Relaxed structures: I4/mcm CuAl2(110) on Fm-3m HfO2(111)

4 cells of CuAl2(110) on 7 of HfO2(111), with [1-11] along [2-31]; the film is strained by −1.6% and −3.6% in the plane and +2.2% along its normal. The learned potential PET-MAD placed the film on the substrate, for up to three pairs of terminations. DFT then relaxed up to 6 Å on each side of the interface, with the rest of the substrate held and the rest of the film rigid, and the same atoms of each slab alone.

The strained slab of I4/mcm CuAl2(110) alone (48 Al and 24 Cu atoms), relaxed in r2SCAN+rVV10:
72
Lattice="-1.7812 9.2553 0 -7.1247 -6.1702 0 0 0 25.6" pbc="T T F"
Al -6.208 -1.517 7.118
Al -2.646 1.568 7.118
Al -7.099 3.11 7.118
Al -3.536 6.196 7.117
Cu -5.763 -3.831 7.665
Cu -3.982 -2.289 7.678
Cu -2.201 -0.746 7.665
Cu -6.653 0.796 7.665
Cu -0.419 0.796 7.678
Cu -4.872 2.339 7.679
Cu -3.091 3.882 7.664
Cu -1.31 5.424 7.678
Al -4.427 0.025 8.469
Al -0.865 3.11 8.469
Al -5.318 4.653 8.469
Al -1.755 7.738 8.469
Al -6.185 -5.13 9.815
Al -5.338 -2.53 9.815
Al -2.623 -2.046 9.815
Al -7.076 -0.503 9.815
Al -1.776 0.555 9.815
Al -6.229 2.097 9.816
Al -3.514 2.583 9.815
Al -2.666 5.182 9.815
Al -4.425 0.026 11.158
Al -0.863 3.111 11.158
Al -5.315 4.654 11.158
Al -1.753 7.739 11.158
Cu -5.761 -3.83 11.968
Cu -3.979 -2.288 11.973
Cu -2.199 -0.745 11.968
Cu -6.652 0.798 11.968
Cu -0.417 0.797 11.973
Cu -4.87 2.34 11.974
Cu -3.089 3.883 11.968
Cu -1.308 5.425 11.973
Al -6.205 -1.516 12.784
Al -2.643 1.569 12.784
Al -7.096 3.112 12.784
Al -3.533 6.197 12.784
Al -7.126 -4.059 14.104
Al -4.404 -3.6 14.107
Al -3.564 -0.974 14.104
Al -0.842 -0.515 14.107
Al -8.017 0.569 14.104
Al -5.295 1.027 14.107
Al -4.454 3.654 14.104
Al -1.732 4.112 14.107
Al -6.216 -1.516 15.487
Al -2.654 1.57 15.487
Al -7.107 3.112 15.487
Al -3.544 6.197 15.487
Cu -5.768 -3.828 16.241
Cu -3.988 -2.285 16.243
Cu -2.205 -0.743 16.241
Cu -6.658 0.799 16.241
Cu -0.425 0.8 16.243
Cu -4.878 2.343 16.243
Cu -3.096 3.884 16.241
Cu -1.316 5.428 16.243
Al -4.433 0.027 17.216
Al -0.871 3.112 17.216
Al -5.324 4.655 17.216
Al -1.761 7.74 17.216
Al -6.209 -5.122 18.426
Al -5.331 -2.537 18.426
Al -2.647 -2.037 18.426
Al -7.099 -0.494 18.426
Al -1.769 0.548 18.426
Al -6.222 2.09 18.426
Al -3.537 2.591 18.426
Al -2.66 5.175 18.426

The interface (48 Al, 24 Cu, 49 Hf and 98 O atoms), relaxed in r2SCAN+rVV10:
219
Lattice="-1.7812 9.2553 0 -7.1247 -6.1702 0 0 0 46.08" pbc="T T F"
O -7.123 -4.114 6.843
O -5.342 -1.029 6.843
O -1.779 -1.029 6.843
O -7.123 2.056 6.843
O -3.56 2.056 6.843
O -5.342 5.142 6.843
O -1.779 5.141 6.843
Hf -5.346 -3.091 7.641
Hf -7.128 -0.006 7.641
Hf -3.565 -0.006 7.641
Hf -5.346 3.079 7.641
Hf -1.784 3.079 7.641
Hf -3.565 6.164 7.641
Hf -1.784 9.249 7.641
O -7.124 -2.058 8.374
O -3.561 -2.058 8.374
O -5.343 1.027 8.374
O -1.78 1.027 8.374
O -7.124 4.112 8.374
O -3.561 4.112 8.374
O -1.78 7.197 8.374
O -5.343 -3.087 9.775
O -7.125 -0.002 9.775
O -3.562 -0.002 9.775
O -5.343 3.083 9.775
O -1.781 3.083 9.775
O -3.562 6.168 9.775
O -1.781 9.254 9.775
Hf -7.131 -2.059 10.517
Hf -3.568 -2.059 10.517
Hf -5.35 1.026 10.517
Hf -1.787 1.026 10.517
Hf -7.131 4.111 10.517
Hf -3.568 4.111 10.517
Hf -1.787 7.197 10.517
O -7.125 -4.115 11.245
O -5.344 -1.03 11.245
O -1.781 -1.03 11.245
O -7.125 2.055 11.245
O -3.563 2.055 11.245
O -5.344 5.14 11.245
O -1.782 5.14 11.245
O -7.125 -2.057 12.712
O -3.562 -2.057 12.712
O -5.343 1.028 12.712
O -1.781 1.028 12.712
O -7.125 4.114 12.712
O -3.562 4.114 12.712
O -1.781 7.199 12.712
Hf -7.125 -4.114 13.44
Hf -5.343 -1.028 13.44
Hf -1.781 -1.028 13.44
Hf -7.125 2.057 13.44
Hf -3.562 2.057 13.44
Hf -5.343 5.142 13.44
Hf -1.781 5.142 13.44
O -5.343 -3.085 14.167
O -7.125 0 14.167
O -3.562 0 14.167
O 0 0 14.167
O -5.343 3.085 14.167
O -1.781 3.085 14.167
O -3.562 6.17 14.167
O -7.125 -4.114 15.621
O -5.343 -1.028 15.621
O -1.781 -1.028 15.621
O -7.125 2.057 15.621
O -3.562 2.057 15.621
O -5.343 5.142 15.621
O -1.781 5.142 15.621
Hf -5.343 -3.085 16.348
Hf -7.125 0 16.348
Hf -3.562 0 16.348
Hf 0 0 16.348
Hf -5.343 3.085 16.348
Hf -1.781 3.085 16.348
Hf -3.562 6.17 16.348
O -7.125 -2.057 17.075
O -3.562 -2.057 17.075
O -5.343 1.028 17.075
O -1.781 1.028 17.075
O -7.125 4.114 17.075
O -3.562 4.114 17.075
O -1.781 7.199 17.075
O -5.343 -3.085 18.53
O -7.125 0 18.53
O -3.562 0 18.53
O 0 0 18.53
O -5.343 3.085 18.53
O -1.781 3.085 18.53
O -3.562 6.17 18.53
Hf -7.125 -2.057 19.257
Hf -3.562 -2.057 19.257
Hf -5.343 1.028 19.257
Hf -1.781 1.028 19.257
Hf -7.125 4.114 19.257
Hf -3.562 4.114 19.257
Hf -1.781 7.199 19.257
O -7.125 -4.114 19.984
O -5.343 -1.028 19.984
O -1.781 -1.028 19.984
O -7.125 2.057 19.984
O -3.562 2.057 19.984
O -5.343 5.142 19.984
O -1.781 5.142 19.984
O -1.74 1.074 21.385
O -3.6 4.116 21.437
O -1.785 7.181 21.409
O -7.082 -2.099 21.477
O -3.601 -2.047 21.472
O -5.362 0.982 21.453
O -7.113 4.162 21.501
Hf -1.777 -1.025 22.125
Hf -7.144 2.019 22.115
Hf -3.558 2.068 22.116
Hf -7.142 -4.09 22.165
Hf -1.83 5.094 22.203
Hf -5.357 5.154 22.247
Hf -5.342 -0.993 22.292
O -0.019 -0.009 22.833
O -7.265 -0.101 22.9
O -3.397 0.095 22.895
O -5.322 2.992 22.89
O -1.842 3.064 22.931
O -3.574 6.199 22.887
O -5.26 -3.004 23.137
O -7.217 1.978 24.189
O -7.221 -4.21 24.313
O -1.71 -1.032 24.344
O -5.292 -0.165 24.296
O -5.137 4.911 24.463
O -1.973 5.074 24.482
O -3.553 2.183 24.818
Hf -5.515 2.895 25.041
Hf -8.873 3.061 24.966
Hf -7.211 0.003 25.058
Hf -3.416 -0.029 25.11
Hf -3.635 6.232 25.068
Hf -1.571 3.045 25.21
Hf -5.332 -3.292 25.332
O -6.89 -1.962 25.279
O -3.694 -2.036 25.426
O -7.201 3.966 25.703
O -1.648 0.882 26.016
O -1.758 7.269 26.029
O -6.109 1.331 26.284
O -3.477 5.03 26.732
Al -4.91 4.422 27.8
Al -7.394 -3.147 27.885
Al -1.52 0.496 27.852
Al -5.717 1.888 27.942
Al -1.697 7.66 27.878
Al -2.189 4.801 28.024
Al -4.106 -0.196 28.112
Al -4.792 -2.823 28.188
Al -6.732 -0.658 29.145
Al -7.736 3.948 29.125
Al -3.251 2.409 29.229
Al -4.102 7.148 29.239
Cu -7.242 1.677 29.917
Cu -0.996 1.7 30.033
Cu -3.673 4.739 30.04
Cu -1.898 6.309 29.99
Cu -5.483 3.237 30.133
Cu -6.334 -2.953 30.151
Cu -4.535 -1.406 30.221
Cu -2.747 0.153 30.2
Al -5.037 0.921 30.884
Al -1.436 4.011 30.896
Al -5.874 5.527 30.939
Al -2.287 8.637 30.913
Al -7.668 0.385 32.205
Al -6.82 2.986 32.248
Al -3.238 6.059 32.232
Al -6.752 -4.256 32.27
Al -5.955 -1.615 32.293
Al -3.164 -1.204 32.311
Al -2.355 1.461 32.277
Al -4.083 3.466 32.253
Al -5.006 0.91 33.589
Al -1.444 3.995 33.589
Al -5.897 5.537 33.589
Al -2.335 8.622 33.589
Cu -6.343 -2.946 34.412
Cu -4.561 -1.403 34.411
Cu -2.78 0.139 34.412
Cu -7.233 1.682 34.412
Cu -0.999 1.682 34.411
Cu -5.452 3.224 34.411
Cu -3.671 4.767 34.412
Cu -1.889 6.309 34.411
Al -6.787 -0.632 35.217
Al -3.225 2.453 35.217
Al -7.678 3.996 35.217
Al -4.115 7.081 35.217
Al -7.695 -3.189 36.551
Al -4.996 -2.706 36.551
Al -4.132 -0.104 36.551
Al -1.434 0.379 36.551
Al -8.585 1.438 36.551
Al -5.887 1.921 36.551
Al -5.023 4.523 36.551
Al -2.324 5.007 36.551
Al -6.792 -0.636 37.921
Al -3.23 2.449 37.921
Al -7.683 3.991 37.921
Al -4.121 7.077 37.921
Cu -6.347 -2.95 38.69
Cu -4.566 -1.407 38.691
Cu -2.785 0.135 38.69
Cu -7.238 1.677 38.69
Cu -1.004 1.678 38.691
Cu -5.456 3.22 38.691
Cu -3.676 4.763 38.69
Cu -1.894 6.305 38.691
Al -5.012 0.906 39.203
Al -1.45 3.992 39.203
Al -5.903 5.534 39.203
Al -2.34 8.619 39.203

The strained slab of I4/mcm CuAl2(110) alone (48 Al and 24 Cu atoms), relaxed in r2SCAN+rVV10:
72
Lattice="-1.7812 9.2553 0 -7.1247 -6.1702 0 0 0 25.6" pbc="T T F"
Al -5.023 -2.688 7.189
Al -4.169 -0.095 7.19
Al -1.461 0.397 7.189
Al -5.914 1.939 7.189
Al -0.606 2.991 7.189
Al -5.059 4.533 7.19
Al -2.352 5.024 7.189
Al -1.497 7.618 7.19
Al -6.823 -0.62 8.377
Al -3.261 2.465 8.376
Al -7.713 4.007 8.376
Al -4.151 7.092 8.376
Cu -6.377 -2.934 9.357
Cu -4.596 -1.392 9.368
Cu -2.815 0.151 9.357
Cu -7.268 1.694 9.357
Cu -1.034 1.693 9.368
Cu -5.487 3.236 9.368
Cu -3.706 4.779 9.357
Cu -1.924 6.321 9.368
Al -5.042 0.922 10.088
Al -1.48 4.007 10.088
Al -5.932 5.55 10.088
Al -2.37 8.635 10.088
Al -6.792 -4.252 11.502
Al -5.959 -1.619 11.504
Al -3.229 -1.167 11.502
Al -7.683 0.376 11.502
Al -2.396 1.467 11.504
Al -6.849 3.009 11.504
Al -4.12 3.461 11.502
Al -3.287 6.094 11.504
Al -5.037 0.92 12.814
Al -1.475 4.005 12.814
Al -5.928 5.547 12.814
Al -2.366 8.632 12.814
Cu -6.373 -2.936 13.637
Cu -4.592 -1.394 13.636
Cu -2.811 0.149 13.637
Cu -7.264 1.692 13.637
Cu -1.03 1.692 13.636
Cu -5.482 3.234 13.636
Cu -3.702 4.777 13.637
Cu -1.92 6.319 13.636
Al -6.818 -0.622 14.442
Al -3.256 2.463 14.442
Al -7.708 4.005 14.442
Al -4.146 7.091 14.442
Al -5.027 -2.696 15.776
Al -4.163 -0.095 15.776
Al -1.465 0.389 15.776
Al -5.918 1.931 15.776
Al -0.601 2.99 15.776
Al -5.054 4.533 15.776
Al -2.355 5.016 15.776
Al -1.492 7.618 15.776
Al -6.823 -0.627 17.145
Al -3.261 2.459 17.145
Al -7.714 4.001 17.145
Al -4.152 7.086 17.145
Cu -6.378 -2.94 17.915
Cu -4.597 -1.398 17.916
Cu -2.816 0.145 17.915
Cu -7.269 1.687 17.915
Cu -1.034 1.687 17.916
Cu -5.487 3.23 17.916
Cu -3.707 4.772 17.915
Cu -1.925 6.315 17.916
Al -5.043 0.916 18.428
Al -1.481 4.001 18.428
Al -5.934 5.544 18.428
Al -2.371 8.629 18.428
